Relaxed structures: P4/mmm FePt(001) on Pm-3m BaZrO3(100)

5 cells of FePt(001) on 2 of BaZrO3(100), with [2-10] along [011]; the film is strained by −2.7% and −2.7% in the plane and +3.0% along its normal. The learned potential PET-MAD placed the film on the substrate, for up to three pairs of terminations. DFT then relaxed up to 6 Å on each side of the interface, with the rest of the substrate held and the rest of the film rigid, and the same atoms of each slab alone.

The interface (10 Ba, 20 Fe, 30 O, 20 Pt and 10 Zr atoms), relaxed in r2SCAN+rVV10:
90
Lattice="4.1947 4.1947 0 -4.1947 4.1947 0 0 0 48" pbc="T T F"
O 2.089 2.092 6.746
O 2.089 6.287 6.746
Ba -4.188 4.197 6.896
Ba 0.007 4.197 6.896
Zr -2.097 2.097 8.788
O -0.001 2.091 8.813
O -2.1 4.192 8.813
O 2.095 4.192 8.813
Zr -2.097 6.291 8.788
O -0.001 6.285 8.813
O -2.098 6.291 10.938
O 2.097 6.29 10.938
Ba -4.195 4.194 10.961
Ba 0 4.194 10.961
Zr -2.097 2.097 13.028
O 0 2.097 13.028
Zr 2.097 2.097 13.028
O -2.097 4.195 13.028
O 2.097 4.195 13.028
O 0 6.292 13.028
Ba 0 0 15.125
O -2.097 2.097 15.125
O 2.097 2.097 15.125
Ba 0 4.195 15.125
Zr -2.097 2.097 17.222
O 0 2.097 17.222
Zr 2.097 2.097 17.222
O -2.097 4.195 17.222
O 2.097 4.195 17.222
O 0 6.292 17.222
Ba 0 0 19.32
O -2.097 2.097 19.32
O 2.097 2.097 19.32
Ba 0 4.195 19.32
O 0 2.095 21.301
O 2.096 4.194 21.313
Zr 2.085 2.118 21.413
Zr 2.109 6.27 21.412
O -2.097 4.194 21.513
O 0 6.292 21.482
O -1.884 1.898 23.513
O 1.887 2.298 23.515
Ba -4.16 4.219 23.485
Ba -0.035 4.165 23.483
O 0.002 6.282 25.087
O -2.108 4.194 25.333
Zr -2.031 6.255 25.568
Zr 2.038 6.326 25.566
O 0.003 2.117 25.79
O 2.119 4.2 26.115
Fe -0.001 2.145 27.744
Fe 3.306 3.706 27.852
Fe 0.844 4.746 27.867
Fe -2.526 3.045 28.126
Fe -1.692 5.423 28.145
Pt 1.652 2.985 29.789
Pt 2.518 5.479 29.775
Pt -0.826 3.796 29.884
Pt -3.397 4.665 29.88
Pt -0.012 6.33 29.861
Fe -0.014 2.133 31.772
Fe -2.524 2.966 31.762
Fe 3.32 3.807 31.76
Fe 0.85 4.658 31.76
Fe -1.697 5.496 31.761
Pt 1.665 2.973 33.67
Pt -0.852 3.812 33.67
Pt -3.369 4.651 33.67
Pt 2.504 5.49 33.67
Pt -0.013 6.329 33.67
Fe -0.013 2.134 35.58
Fe -2.53 2.973 35.58
Fe 3.343 3.812 35.58
Fe 0.826 4.651 35.58
Fe -1.691 5.49 35.58
Pt 1.665 2.973 37.49
Pt -0.852 3.812 37.49
Pt -3.369 4.651 37.49
Pt 2.504 5.49 37.49
Pt -0.013 6.329 37.49
Fe -0.013 2.134 39.401
Fe -2.53 2.973 39.401
Fe 3.343 3.812 39.401
Fe 0.826 4.651 39.401
Fe -1.691 5.49 39.401
Pt 1.665 2.973 41.311
Pt -0.852 3.812 41.311
Pt -3.369 4.651 41.311
Pt 2.504 5.49 41.311
Pt -0.013 6.329 41.311

The strained slab of P4/mmm FePt(001) alone (20 Fe and 20 Pt atoms), relaxed in r2SCAN+rVV10:
40
Lattice="4.1947 4.1947 0 -4.1947 4.1947 0 0 0 26.88" pbc="T T F"
Fe -0.003 2.1 6.765
Fe -2.52 2.939 6.765
Fe 3.353 3.778 6.765
Fe 0.836 4.617 6.765
Fe -1.681 5.456 6.765
Pt 1.675 2.939 8.65
Pt -0.842 3.778 8.65
Pt -3.359 4.617 8.65
Pt 2.514 5.456 8.65
Pt -0.003 6.295 8.65
Fe -0.003 2.1 10.577
Fe -2.52 2.939 10.577
Fe 3.353 3.778 10.577
Fe 0.836 4.617 10.577
Fe -1.681 5.456 10.577
Pt 1.675 2.939 12.485
Pt -0.842 3.778 12.485
Pt -3.359 4.617 12.485
Pt 2.514 5.456 12.485
Pt -0.003 6.295 12.485
Fe -0.003 2.1 14.395
Fe -2.52 2.939 14.395
Fe 3.352 3.778 14.395
Fe 0.836 4.617 14.395
Fe -1.681 5.456 14.395
Pt 1.675 2.939 16.305
Pt -0.842 3.778 16.305
Pt -3.359 4.617 16.305
Pt 2.514 5.456 16.305
Pt -0.003 6.295 16.305
Fe -0.003 2.1 18.215
Fe -2.52 2.939 18.215
Fe 3.352 3.778 18.215
Fe 0.836 4.617 18.215
Fe -1.681 5.456 18.215
Pt 1.675 2.939 20.125
Pt -0.842 3.778 20.125
Pt -3.359 4.617 20.125
Pt 2.514 5.456 20.125
Pt -0.003 6.295 20.125

The interface (10 Ba, 20 Fe, 30 O, 20 Pt and 10 Zr atoms), relaxed in r2SCAN+rVV10:
90
Lattice="4.1947 4.1947 0 -4.1947 4.1947 0 0 0 48" pbc="T T F"
O 2.089 2.092 6.607
O 2.089 6.287 6.607
Ba -4.188 4.197 6.757
Ba 0.007 4.197 6.757
Zr -2.097 2.097 8.649
Zr -2.097 6.291 8.649
O -0.001 2.091 8.675
O -2.1 4.192 8.674
O 2.095 4.192 8.674
O -0.001 6.285 8.675
Ba -4.195 4.194 10.822
Ba 0 4.194 10.822
O -2.098 6.291 10.799
O 2.097 6.29 10.799
Zr -2.097 2.097 12.889
O 0 2.097 12.889
Zr 2.097 2.097 12.889
O -2.097 4.195 12.889
O 2.097 4.195 12.889
O 0 6.292 12.889
Ba 0 0 14.986
O -2.097 2.097 14.986
O 2.097 2.097 14.986
Ba 0 4.195 14.986
Zr -2.097 2.097 17.084
O 0 2.097 17.084
Zr 2.097 2.097 17.084
O -2.097 4.195 17.084
O 2.097 4.195 17.084
O 0 6.292 17.084
Ba 0 0 19.181
O -2.097 2.097 19.181
O 2.097 2.097 19.181
Ba 0 4.195 19.181
O 0.001 2.108 21.183
Zr -2.084 2.095 21.268
Zr 2.086 2.101 21.268
O -2.106 4.195 21.279
O 2.108 4.195 21.25
O 0.001 6.284 21.357
Ba 0.006 0.013 23.402
O -1.911 2.07 23.382
O 1.915 2.128 23.382
Ba -0.002 4.183 23.403
O 0.003 6.293 25.149
O -2.097 4.196 25.251
O 2.104 4.197 25.367
Zr -2.057 6.29 25.405
Zr 2.062 6.297 25.404
O 0.003 2.105 25.654
Pt 0.019 2.123 27.87
Pt 3.365 3.78 28.007
Pt 0.867 4.663 28.006
Pt -2.51 2.994 28.108
Pt -1.646 5.451 28.116
Fe 1.67 2.967 29.846
Fe 2.562 5.478 29.845
Fe -0.74 3.722 29.873
Fe -3.417 4.719 29.872
Fe 0.024 6.321 29.874
Pt 0.02 2.124 31.822
Pt -2.497 2.968 31.765
Pt 3.371 3.799 31.794
Pt 0.864 4.645 31.794
Pt -1.657 5.476 31.762
Fe 1.698 2.964 33.691
Fe -0.819 3.803 33.691
Fe -3.335 4.641 33.691
Fe 2.537 5.481 33.691
Fe 0.02 6.319 33.691
Pt 0.02 2.125 35.601
Pt -2.497 2.964 35.601
Pt 3.376 3.803 35.601
Pt 0.859 4.641 35.601
Pt -1.658 5.481 35.601
Fe 1.698 2.964 37.511
Fe -0.819 3.803 37.511
Fe -3.335 4.641 37.511
Fe 2.537 5.481 37.511
Fe 0.02 6.319 37.511
Pt 0.02 2.125 39.421
Pt -2.497 2.964 39.421
Pt 3.376 3.803 39.421
Pt 0.859 4.641 39.421
Pt -1.658 5.481 39.421
Fe 1.698 2.964 41.331
Fe -0.819 3.803 41.331
Fe -3.335 4.641 41.331
Fe 2.537 5.481 41.331
Fe 0.02 6.319 41.331

The strained slab of P4/mmm FePt(001) alone (20 Fe and 20 Pt atoms), relaxed in r2SCAN+rVV10:
40
Lattice="4.1947 4.1947 0 -4.1947 4.1947 0 0 0 26.88" pbc="T T F"
Pt 0.023 2.127 6.819
Pt -2.493 2.966 6.819
Pt 3.379 3.805 6.819
Pt 0.862 4.644 6.819
Pt -1.655 5.483 6.819
Fe 1.701 2.966 8.649
Fe -0.816 3.805 8.649
Fe -3.332 4.644 8.649
Fe 2.54 5.482 8.649
Fe 0.023 6.321 8.649
Pt 0.023 2.127 10.579
Pt -2.493 2.966 10.579
Pt 3.379 3.805 10.579
Pt 0.862 4.643 10.579
Pt -1.654 5.482 10.579
Fe 1.701 2.966 12.485
Fe -0.815 3.804 12.485
Fe -3.332 4.643 12.485
Fe 2.54 5.482 12.485
Fe 0.024 6.321 12.485
Pt 0.024 2.127 14.395
Pt -2.493 2.966 14.395
Pt 3.379 3.804 14.395
Pt 0.862 4.643 14.395
Pt -1.654 5.482 14.395
Fe 1.701 2.966 16.305
Fe -0.815 3.804 16.305
Fe -3.332 4.643 16.305
Fe 2.54 5.482 16.305
Fe 0.024 6.321 16.305
Pt 0.024 2.127 18.215
Pt -2.493 2.966 18.215
Pt 3.379 3.804 18.215
Pt 0.862 4.643 18.215
Pt -1.654 5.482 18.215
Fe 1.701 2.966 20.125
Fe -0.815 3.804 20.125
Fe -3.332 4.643 20.125
Fe 2.54 5.482 20.125
Fe 0.024 6.321 20.125

The interface (10 Ba, 20 Fe, 30 O, 20 Pt and 10 Zr atoms), relaxed in r2SCAN+rVV10:
90
Lattice="4.1947 4.1947 0 -4.1947 4.1947 0 0 0 50.4" pbc="T T F"
O 0.002 2.095 7.661
O -2.094 4.192 7.662
O 2.101 4.192 7.662
Zr -2.099 6.288 7.689
O 0.002 6.289 7.661
Zr 2.095 6.288 7.689
Ba -0.002 4.192 9.596
Ba 4.193 4.192 9.596
O -2.095 2.096 9.671
O -2.095 6.29 9.671
O 0.001 2.095 11.782
Zr 2.095 2.096 11.791
O -2.094 4.194 11.783
O 2.1 4.194 11.783
O 0.001 6.289 11.782
Zr 2.095 6.291 11.791
Ba 0 0 13.866
O -2.097 2.097 13.866
O 2.097 2.097 13.866
Ba 0 4.195 13.866
Zr -2.097 2.097 15.964
O 0 2.097 15.964
Zr 2.097 2.097 15.964
O -2.097 4.195 15.964
O 2.097 4.195 15.964
O 0 6.292 15.964
Ba 0 0 18.061
O -2.097 2.097 18.061
O 2.097 2.097 18.061
Ba 0 4.195 18.061
Zr -2.097 2.097 20.158
O 0 2.097 20.158
Zr 2.097 2.097 20.158
O -2.097 4.195 20.158
O 2.097 4.195 20.158
O 0 6.292 20.158
Ba 0 4.189 22.244
Ba 0.003 8.385 22.243
O -2.057 2.103 22.267
O 2.066 2.075 22.266
O 2.11 4.181 24.339
O 0.006 6.274 24.283
O -2.102 4.181 24.404
Zr -2.091 6.284 24.404
Zr 2.097 6.276 24.405
O 0.006 2.094 24.453
Ba 0 4.23 26.334
Ba -0.007 8.334 26.325
O 1.958 6.199 26.474
O -1.913 6.316 26.471
Pt 1.533 5.434 29.27
Pt -1.03 6.27 29.273
Pt -0.159 0.393 29.443
Pt 0.663 2.897 29.38
Pt -1.85 3.744 29.372
Fe -1.032 2.074 31.211
Fe 2.329 3.747 31.189
Fe -0.147 4.621 31.158
Fe -2.637 5.427 31.209
Fe 0.652 7.038 31.181
Pt -0.164 0.381 33.108
Pt 0.671 2.901 33.119
Pt -1.843 3.74 33.119
Pt 1.512 5.415 33.136
Pt -1.004 6.257 33.135
Fe -1.004 2.061 35.023
Fe 2.351 3.739 35.023
Fe -0.166 4.578 35.023
Fe -2.682 5.417 35.023
Fe 0.674 7.095 35.023
Pt -0.166 0.383 36.934
Pt 0.674 2.9 36.934
Pt -1.843 3.739 36.934
Pt 1.512 5.417 36.934
Pt -1.004 6.256 36.934
Fe -1.004 2.061 38.844
Fe 2.351 3.739 38.844
Fe -0.166 4.578 38.844
Fe -2.682 5.417 38.844
Fe 0.674 7.095 38.844
Pt -0.166 0.383 40.754
Pt 0.674 2.9 40.754
Pt -1.843 3.739 40.754
Pt 1.512 5.417 40.754
Pt -1.004 6.256 40.754
Fe -1.004 2.061 42.664
Fe 2.351 3.739 42.664
Fe -0.166 4.578 42.664
Fe -2.682 5.417 42.664
Fe 0.674 7.095 42.664
